Relaxed structures: amorphous Zn76In14Al10 oxide

A learned potential made each cell by melting and quenching, and DFT then relaxed it at 0 K.

A cell of the glass, with its volume free (Al5In7O54Zn36), relaxed in r2SCAN+rVV10:
102
Lattice="10.7556 0 0 0 10.7556 0 0 0 10.7556" pbc="T T T"
O 3.304 5.348 0.129
Zn 1.567 6.552 0.155
O 10.153 0.188 0.418
O 5.223 7.815 0.632
Zn 6.996 8.529 0.59
Zn 6.404 2.73 0.816
Zn 9.723 7.245 0.941
In 0.963 9.65 0.884
O 2.547 8.216 1.017
O 8.434 2.372 1.116
Zn 2.429 2.273 1.28
O 0.552 2.922 1.299
Zn 4.441 0.131 1.376
O 9.38 5.372 1.492
O 2.481 0.341 1.648
In 8.326 0.345 1.577
O 6.074 1.056 1.749
O 6.748 4.467 1.697
Al 0.032 4.475 2.044
O 1.257 5.691 1.961
Zn 3.172 5.093 2.064
Zn 4.051 7.948 2.261
O 10.627 8.343 2.304
O 7.702 9.206 2.328
O 3.657 3.267 2.415
Zn 8.371 3.497 2.728
O 4.497 9.697 3.036
Zn 0.255 1.86 3.16
Zn 6.793 5.583 3.228
O 9.668 0.349 3.341
Zn 1.218 7.296 3.33
O 3.344 6.533 3.375
O 10.226 3.641 3.518
Zn 9.291 8.993 3.501
Zn 6.044 1.245 3.623
Zn 2.811 10.59 3.632
Zn 6.282 9.141 3.737
O 7.506 2.461 4.113
Al 4.099 3.291 4.12
O 6.361 7.251 4.122
O 1.557 1.134 4.414
O 5.386 4.484 4.428
O 1.626 9.091 4.444
O 4.479 1.634 4.667
O 8.165 5.247 4.72
Zn 8.504 1.024 4.835
Zn 4.784 6.348 4.765
O 0.525 6.157 4.877
Zn 0.324 10.432 5.048
O 6.816 10.594 4.968
O 2.748 3.778 5.113
Zn 10.011 4.619 5.232
Zn 2.289 5.576 5.248
O 9.149 8.522 5.333
Zn 7.011 3.851 5.441
Zn 7.862 6.918 5.672
Zn 2.383 2.149 5.999
Zn 2.659 8.64 6.012
O 3.595 6.812 6.146
O 9.736 0.528 6.184
Zn 10.545 7.413 6.225
In 5.333 0.538 6.383
O 4.126 9.628 6.723
O 10.248 3.44 6.774
Zn 8.128 9.666 6.775
O 6.813 2.98 7.069
O 7.007 7.864 7.145
Al 10.44 1.758 7.267
O 9.36 6.257 7.303
O 1.391 7.8 7.279
Zn 5.149 8.069 7.274
O 1.369 1.328 7.393
O 4.108 1.806 7.511
O 6.743 10.748 7.84
Zn 2.651 6.354 7.902
O 3.502 4.551 8.171
Zn 10.319 4.853 8.239
O 9.434 9.123 8.218
In 5.235 3.473 8.318
Zn 8.055 2.77 8.507
Zn 8.406 7.428 8.541
Zn 0.541 8.746 8.689
O 9.575 1.523 8.799
O 4.127 7.371 8.803
In 2.794 0.942 8.873
O 1.196 5.296 9.232
Al 6.268 0.38 9.48
O 6.188 4.944 9.533
Zn 9.219 10.473 9.504
O 9.162 3.981 9.585
Al 2.587 4.283 9.636
O 1.916 9.956 9.559
O 6.352 2.145 9.697
O 2.678 2.606 10.12
In 3.668 8.841 10.113
O 4.616 10.717 10.064
Zn 4.965 6.2 10.214
O 0.257 7.904 10.405
O 8.117 7.192 10.464
O 7.451 10.278 10.471
Zn 10.018 2.36 10.635
In 7.883 5.103 10.746

A cell of the glass, with its volume free (Al5In7O55Zn37), relaxed in r2SCAN+rVV10:
104
Lattice="10.7591 0 0 0 10.7591 0 0 0 10.7591" pbc="T T T"
Zn 8.632 8.369 0.092
O 2.943 2.449 0.157
Zn 9.999 0.908 0.538
O 1.098 4.893 0.496
O 5.724 2.597 0.602
In 9.892 4.116 0.576
Zn 5.837 6.732 0.567
O 10.368 9.787 0.646
Al 7.257 1.697 0.757
Zn 6.705 4.307 0.781
Zn 3.021 4.465 0.776
O 4.084 10.454 0.816
Zn 5.814 9.578 1.061
Zn 4.278 1.467 1.5
O 8.105 3.076 1.519
Zn 3.033 8.522 1.609
O 6.975 0.266 1.707
O 10.618 2.332 1.668
O 1.267 7.363 1.742
O 4.941 7.97 1.897
Zn 1.713 2.474 1.965
O 8.631 8.229 2.21
Zn 10.621 8.627 2.151
O 6.586 5.607 2.264
O 9.748 5.033 2.502
Zn 0.944 5.536 2.496
O 2.528 4.083 2.696
Zn 8.336 6.354 2.848
Zn 8.086 9.941 2.946
O 2.459 1.087 3.065
O 5.007 2.178 3.303
In 9.356 2.967 3.354
Zn 5.332 6.844 3.37
O 2.903 9.051 3.479
Zn 5.924 4.13 3.55
O 8.837 0.867 3.952
O 0.237 8.9 4.024
Zn 1.519 10.407 3.97
O 4.5 5.27 4.151
O 6.464 10.078 4.172
In 6.716 1.345 4.272
Al 3.61 1.634 4.262
O 1.47 5.851 4.345
Zn 4.576 9.455 4.284
O 7.505 3.34 4.377
Al 2.835 4.677 4.451
Zn 1.854 7.713 4.452
O 8.151 6.635 4.793
O 10.665 3.376 4.931
Zn 9.662 7.902 4.968
O 5.499 7.851 5.064
O 3.027 2.975 5.216
O 3.96 0.296 5.357
Zn 9.707 0.316 5.671
O 0.914 0.44 5.715
Zn 10.432 5.081 5.696
Zn 7.017 8.947 5.713
Zn 1.219 2.353 5.895
O 8.874 9.376 6.028
O 6.023 2.101 6.247
O 2.695 8.242 6.231
O 3.038 5.184 6.307
Al 7.601 5.914 6.316
Zn 7.801 3.02 6.442
Zn 4.7 3.689 6.408
In 4.335 6.788 6.358
O 10.508 6.818 6.423
O 5.987 5.217 6.623
O 8.706 4.637 6.854
Zn 1.883 9.979 6.931
In 4.876 0.519 7.22
O 9.033 1.608 7.319
Zn 1.395 7.24 7.303
O 6.345 9.767 7.389
O 7.841 7.068 7.646
Zn 9.465 8.263 7.619
O 1.08 2.928 7.796
Zn 2.313 4.454 7.985
O 0.62 8.94 8.04
O 2.98 0.284 8.279
O 4.165 3.709 8.347
O 4.906 7.116 8.335
Al 10.2 2.417 8.48
In 7.695 0.317 8.558
Zn 6.543 8.186 8.618
Zn 5.504 5.191 8.734
O 1.917 6.152 8.796
Zn 8.661 5.521 8.876
O 5.744 1.026 9.037
O 8.815 9.421 9.096
Zn 2.05 1.815 9.28
O 9.616 3.813 9.349
O 0.225 1.153 9.502
Zn 10.745 9.918 9.5
Zn 3.545 6.967 9.641
Zn 4.761 2.534 9.706
O 6.984 5.291 9.937
Zn 3.319 10.104 9.898
O 9.592 6.716 10.238
O 8.373 1.323 10.251
O 2.551 8.418 10.408
In 0.864 6.88 10.482
O 6.661 8.337 10.546
O 4.341 5.558 10.747

A cell of the glass, with its volume free (Al4In6O51Zn36), relaxed in r2SCAN+rVV10:
97
Lattice="10.5851 0 0 0 10.5851 0 0 0 10.5851" pbc="T T T"
Zn 7.453 8.743 0.07
Zn 2.356 7.491 0.161
Zn 10.223 6.494 0.472
Zn 10.519 9.569 0.496
O 3.993 1.163 0.577
Zn 3.256 4.468 0.71
O 8.448 7.262 0.74
O 1.248 0.49 0.877
O 8.863 1.946 0.853
O 3.711 8.76 0.91
O 6.382 10.054 0.939
Zn 7.88 3.554 1.039
Zn 7.797 0.492 1.611
O 2.866 6.282 1.573
Zn 10.424 1.367 1.896
O 6.015 6.341 1.904
Zn 4.867 1.929 2.103
In 2.793 10.253 2.11
Al 7.777 6.603 2.204
Zn 4.452 7.46 2.202
O 9.593 10.042 2.155
O 0.215 6.095 2.311
O 4.019 3.759 2.412
O 8.164 4.907 2.447
O 6.636 2.607 2.452
Zn 5.877 4.473 2.8
Al 1.724 6.789 2.866
O 1.767 8.544 3.036
O 4.468 0.341 3.229
O 9.668 2.373 3.386
In 9.944 4.532 3.423
O 8.213 7.642 3.54
Al 8.862 9.269 3.513
O 7.574 10.489 3.787
Zn 7.798 1.923 3.918
Zn 2.845 4.192 3.891
O 1.824 0.602 4.051
O 4.663 7.941 4.071
O 2.369 6.069 4.332
In 5.77 9.676 4.45
O 1.011 3.868 4.516
Zn 0.612 1.98 4.622
Zn 3.582 1.255 4.729
O 6.069 4.921 4.688
Zn 1.278 9.406 4.759
O 9.877 9.177 4.969
Zn 5.82 6.742 5.192
O 9.221 5.251 5.266
O 3.421 3.024 5.391
Zn 3.227 7.364 5.453
Zn 7.581 4.318 5.704
O 7.503 2.301 5.775
In 9.034 7.274 5.79
O 6.82 8.212 5.826
O 4.879 0.328 5.92
Zn 4.831 4.21 6.009
Zn 0.966 5.097 6.061
Zn 9.258 10.552 6.204
O 10.285 1.598 6.262
O 2.506 8.963 6.291
O 4.356 6.093 6.532
O 0.476 6.895 6.475
Zn 9.108 2.857 7.141
In 6.274 1.25 7.217
Zn 3.572 10.253 7.302
Zn 3.04 2.884 7.411
O 7.773 10.31 7.359
O 5.024 3.051 7.568
O 7.869 4.246 7.619
O 1.644 4.206 7.702
Zn 6.609 8.596 7.715
O 0.107 9.784 7.707
Zn 0.692 1.022 7.884
O 8.496 7.361 7.856
In 1.264 8.078 7.938
O 2.568 1.148 8.232
Zn 3.927 5.918 8.353
Zn 9.073 9.065 8.484
O 5.121 10.096 8.489
O 10.22 2.447 8.82
Zn 8.561 5.628 8.816
Zn 6.246 3.715 8.942
O 3.062 7.578 8.898
O 6.829 1.798 9.225
Al 0.69 3.893 9.198
O 6.155 7.735 9.459
Zn 8.709 1.377 9.597
O 10.288 5.253 9.614
Zn 4.529 8.764 9.767
O 4.526 4.962 9.853
O 0.616 8.03 10.148
O 8.903 10.055 10.064
Zn 5.566 0.624 10.174
Zn 2.399 1.609 10.223
O 7.336 4.713 10.2
O 1.834 3.445 10.454
Zn 6.014 6.089 10.495

A cell of the glass, with its volume free (Al5In7O54Zn36), relaxed in r2SCAN+rVV10:
102
Lattice="10.7406 0 0 0 10.7406 0 0 0 10.7406" pbc="T T T"
O 10.195 2.533 0.072
Zn 0.228 7.911 0.168
Zn 5.352 0.112 0.275
O 9.044 8.38 0.324
O 7.393 2.482 0.467
Zn 5.715 6.453 0.548
Zn 3.103 3.054 0.58
Al 5.792 3.166 0.629
In 10.729 4.708 0.562
O 8.725 5.023 0.749
O 3.909 9.674 0.741
Zn 2.162 10.684 0.766
O 7.162 10.372 0.885
Zn 2.615 6.05 1.249
O 5.995 4.701 1.527
O 0.757 6.489 1.502
O 5.168 1.727 1.59
O 0.476 10.69 1.831
Zn 10.504 1.729 1.883
O 6.131 7.656 1.936
O 3.255 4.29 2.008
In 7.914 8.666 2.088
In 7.275 1.21 2.322
Zn 7.801 5.308 2.347
Zn 4.49 8.668 2.323
O 0.341 3.543 2.519
O 2.683 1.405 2.558
O 3.555 7.015 2.678
Zn 4.707 5.426 2.849
O 8.735 7.051 3.13
Al 4.352 1.293 3.274
O 9.062 1.822 3.284
Zn 10.687 6.8 3.275
Zn 1.495 10.634 3.386
In 2.171 3.332 3.509
O 4.61 10.23 3.548
O 7.704 10.138 3.588
O 5.99 1.866 3.95
Zn 9.741 3.658 4.021
O 7.94 4.494 4.103
O 1.113 8.108 4.084
Zn 2.555 6.8 4.333
Zn 8.892 0.484 4.683
Zn 6.361 3.66 4.678
O 5.167 5.202 4.659
Zn 6.27 9.442 4.668
O 10.268 5.503 4.783
O 3.521 2.26 4.858
O 2.422 4.889 4.89
In 8.342 6.397 5.173
Zn 3.703 9.627 5.247
O 2.017 10.569 5.185
O 6.588 7.688 5.261
O 3.867 7.71 5.552
Zn 0.692 9.086 5.639
O 0.248 2.804 5.787
Al 5.33 6.521 5.847
Zn 5.864 1.381 5.886
Zn 0.804 4.768 6.002
O 10.04 10.428 5.976
Zn 3.973 4.016 6.085
O 5.37 10.324 6.19
O 7.843 1.138 6.379
In 2.074 1.583 6.408
O 5.781 3.151 6.569
O 6.903 5.799 6.791
O 9.171 7.436 6.892
Zn 8.919 9.362 6.997
In 9.633 1.826 7.211
O 4.267 5.717 7.185
Zn 2.796 7.314 7.204
O 1.196 8.535 7.417
O 1.477 5.783 7.481
Zn 7.087 4.075 7.602
O 3.101 2.986 7.745
O 3.147 0.383 7.86
Zn 7.394 7.338 7.918
Zn 4.674 9.88 7.945
Zn 0.016 6.988 7.958
Zn 7.044 0.491 8.105
O 0.644 1.177 8.091
O 7.536 9.259 8.317
O 8.611 3.356 8.468
O 4.142 8.174 8.469
Zn 1.525 10.12 8.501
Zn 2.477 4.632 8.604
Zn 4.915 6.322 8.838
Al 3.905 1.799 8.937
O 5.39 0.685 9.104
O 8.679 0.837 9.19
O 6.728 6.461 9.583
Zn 0.992 2.215 9.663
O 10.378 6.38 9.714
Al 8.636 2.429 10
O 4.696 3.18 9.991
Zn 8.364 9.891 10.094
O 1.681 4.049 10.24
Zn 3.287 8.323 10.211
O 1.505 9.182 10.231
O 2.694 1.43 10.291
Zn 8.536 6.522 10.306
O 3.845 6.427 10.522

A cell of the glass, with its volume free (Al5In7O55Zn37), relaxed in r2SCAN+rVV10:
104
Lattice="10.8585 0 0 0 10.8585 0 0 0 10.8585" pbc="T T T"
Zn 0.519 1 0.143
In 9.487 6.698 0.347
O 3.406 3.565 0.387
O 2.429 8.546 0.352
O 6.955 10.688 0.41
Zn 5.166 10.008 0.461
O 0.676 5.66 0.75
O 4.261 6.385 0.738
Zn 3.383 1.682 0.918
Zn 8.724 10.017 0.988
O 9.555 1.025 1.09
Zn 1.103 7.553 1.348
Zn 7.356 1.505 1.382
O 7.442 6.519 1.47
O 9.087 4.263 1.646
O 1.582 1.408 1.794
Zn 4.203 4.672 1.774
Zn 3.687 7.853 1.946
O 6.037 4.025 2.116
O 5.092 9.116 2.249
Al 7.547 4.852 2.325
O 10.201 7.196 2.262
Zn 10.647 5.168 2.512
O 4.336 1.313 2.602
Zn 6.782 8.152 2.643
Zn 10.699 1.027 2.677
O 8.22 9.418 2.785
O 2.116 7.679 3.031
O 7.408 1.613 3.239
Zn 5.607 2.59 3.381
O 3.729 5.191 3.531
Zn 2.569 1.506 3.554
Zn 9.765 8.515 3.591
O 0.11 10.087 3.594
Zn 4.604 10.514 3.636
O 7.945 4.633 4.047
Zn 7.717 10.753 4.115
Zn 8.63 2.779 4.229
O 0.482 4.905 4.233
Zn 1.811 9.205 4.168
O 10.446 2.144 4.286
O 6.634 7.167 4.283
In 2.193 6.196 4.542
Zn 5.073 6.027 4.576
O 2.888 10.684 4.698
O 2.242 2.675 4.977
Zn 8.23 6.281 5.039
O 5.98 10.369 4.985
Al 0.65 3.368 5.133
O 4 7.657 5.249
Zn 10.629 0.069 5.251
O 5.307 2.48 5.278
O 9.458 7.707 5.375
Zn 5.714 8.528 5.439
O 1.351 8.004 5.759
O 8.738 10.626 5.782
Zn 6.812 3.914 5.947
O 7.878 2.312 6.034
Zn 6.279 1.052 6.231
In 3.794 3.437 6.327
O 2.417 5.042 6.272
O 5.305 5.085 6.254
Zn 2.407 0.335 6.568
Al 10.729 7.66 6.62
O 10.822 3.362 6.817
O 7.94 5.467 6.801
Zn 3.068 8.267 6.811
Zn 8.314 9.049 6.802
O 0.46 0.597 6.905
O 6.578 8.219 7.225
In 9.389 1.493 7.254
Zn 6.242 6.277 7.501
O 2.881 1.898 7.611
O 0.243 6.206 7.556
In 9.573 4.822 7.844
Al 1.923 5.699 7.795
O 10.002 8.697 7.801
O 3.381 9.855 7.881
O 6.024 0.367 8.062
Zn 1.234 2.659 8.24
O 5.101 3.058 8.292
O 2.933 7.013 8.298
Zn 5.356 9.399 8.26
O 8.67 3.051 8.545
Zn 4.369 1.284 8.735
O 8.942 0.145 8.822
O 2.221 4.416 8.93
Zn 6.811 3.568 8.994
O 5.871 5.379 9.244
Al 10.06 9.702 9.224
Zn 7.264 0.713 9.547
Zn 4.136 4.223 9.504
Zn 2.509 9.937 9.719
O 8.99 5.31 9.832
O 0.689 10.445 9.765
Zn 3.423 7.368 10.047
O 5.257 8.463 9.99
O 0.372 2.75 10.076
O 3.887 0.376 10.423
O 7.246 2.486 10.612
O 9.421 8.712 10.588
In 9.245 3.233 10.653
In 6.138 6.722 10.734
Zn 1.571 4.2 10.803

A cell of the glass, with its volume free (Al5In7O55Zn37), relaxed in r2SCAN+rVV10:
104
Lattice="10.7293 0 0 0 10.7293 0 0 0 10.7293" pbc="T T T"
O 4.644 1.931 0.15
O 8.77 6.164 0.072
O 3.97 4.748 0.295
Zn 4.819 0.079 0.445
Zn 10.527 6.872 0.36
Zn 8.042 8.003 0.449
Zn 9.248 1.496 0.465
Zn 0.221 9.694 0.536
O 7.447 0.909 0.643
Zn 1.768 1.14 0.709
Zn 0.262 3.976 1.01
O 6.16 7.068 0.954
O 3.101 7.482 1.025
O 1.944 2.95 1.346
O 2.785 10.218 1.268
O 10.699 0.601 1.472
Zn 4.786 3.192 1.58
In 7.605 5.261 1.562
Zn 4.577 6.071 1.769
O 0.273 8.14 1.76
O 8 9.079 2.095
O 9.207 4.026 2.209
O 5.861 4.62 2.436
O 5.214 10.151 2.366
In 7.217 0.194 2.538
O 0.973 5.251 2.535
Zn 6.122 8.316 2.482
In 1.883 7.157 2.772
Al 3.488 10.016 2.901
O 8.724 6.727 3.118
O 4.084 2.761 3.337
In 2.226 3.753 3.31
Zn 9.701 8.496 3.296
Zn 0.53 0.585 3.415
Zn 10.088 5.468 3.532
O 3.491 5.843 3.515
O 7.165 1.851 3.64
O 3.341 8.46 3.725
O 0.219 2.436 3.976
In 8.867 2.964 3.958
O 2.502 0.216 4.071
O 5.89 7.376 4.079
O 10.02 10.13 4.315
In 5.516 3.986 4.414
Zn 7.533 6.486 4.605
O 0.76 7.568 4.556
Al 4.297 7.006 4.701
O 7.521 4.52 4.843
Zn 3.518 1.604 5.097
Zn 2.022 8.901 5.343
O 2.454 3.289 5.433
O 10.234 4.822 5.39
O 6.175 10.297 5.428
Zn 6.801 1.394 5.545
O 5.208 2.464 5.826
O 4.838 5.527 5.802
In 0.489 2.96 6.02
O 8.605 2.293 6.055
Zn 0.534 6.414 6.06
Zn 7.423 9.109 6.129
O 3.821 8.047 6.169
Zn 10.415 10.378 6.207
Zn 4.572 9.817 6.331
O 7.624 7.282 6.401
Zn 8.623 4.262 6.559
Zn 3.456 4.344 6.757
O 3.613 0.569 7.029
O 2.064 5.654 7.142
Zn 6.249 6.029 7.102
O 1.187 9.32 7.077
O 8.728 10.076 7.113
O 0.459 1.248 7.207
Zn 8.321 1.23 7.679
Zn 4.879 1.934 7.726
Zn 3.407 6.98 7.74
O 10.556 7.03 7.836
O 10.488 3.671 7.894
O 7.855 5.184 8.032
Zn 2.025 0.323 8.12
Zn 8.628 7.067 8.166
O 6.595 1.496 8.4
O 4.113 3.594 8.439
Zn 0.649 5.283 8.483
O 5.097 6.462 8.629
Al 0.827 8.428 8.615
Al 0.006 2.17 8.894
Zn 8.815 9.786 9.058
O 9.524 0.858 9.261
O 2.333 7.582 9.254
O 7.546 8.345 9.303
O 1.661 1.877 9.535
Zn 5.356 4.743 9.546
Zn 8.612 4.42 9.656
O 1.62 9.848 9.714
Zn 5.713 7.876 9.809
O 10.191 8.557 9.86
O 4.529 9.347 10.012
Zn 3.081 3.09 10.112
Zn 6.555 2.138 10.185
O 9.907 3.117 10.326
O 0.832 5.406 10.39
O 6.869 4.038 10.536
Zn 2.631 6.017 10.496
Al 2.915 8.886 10.567
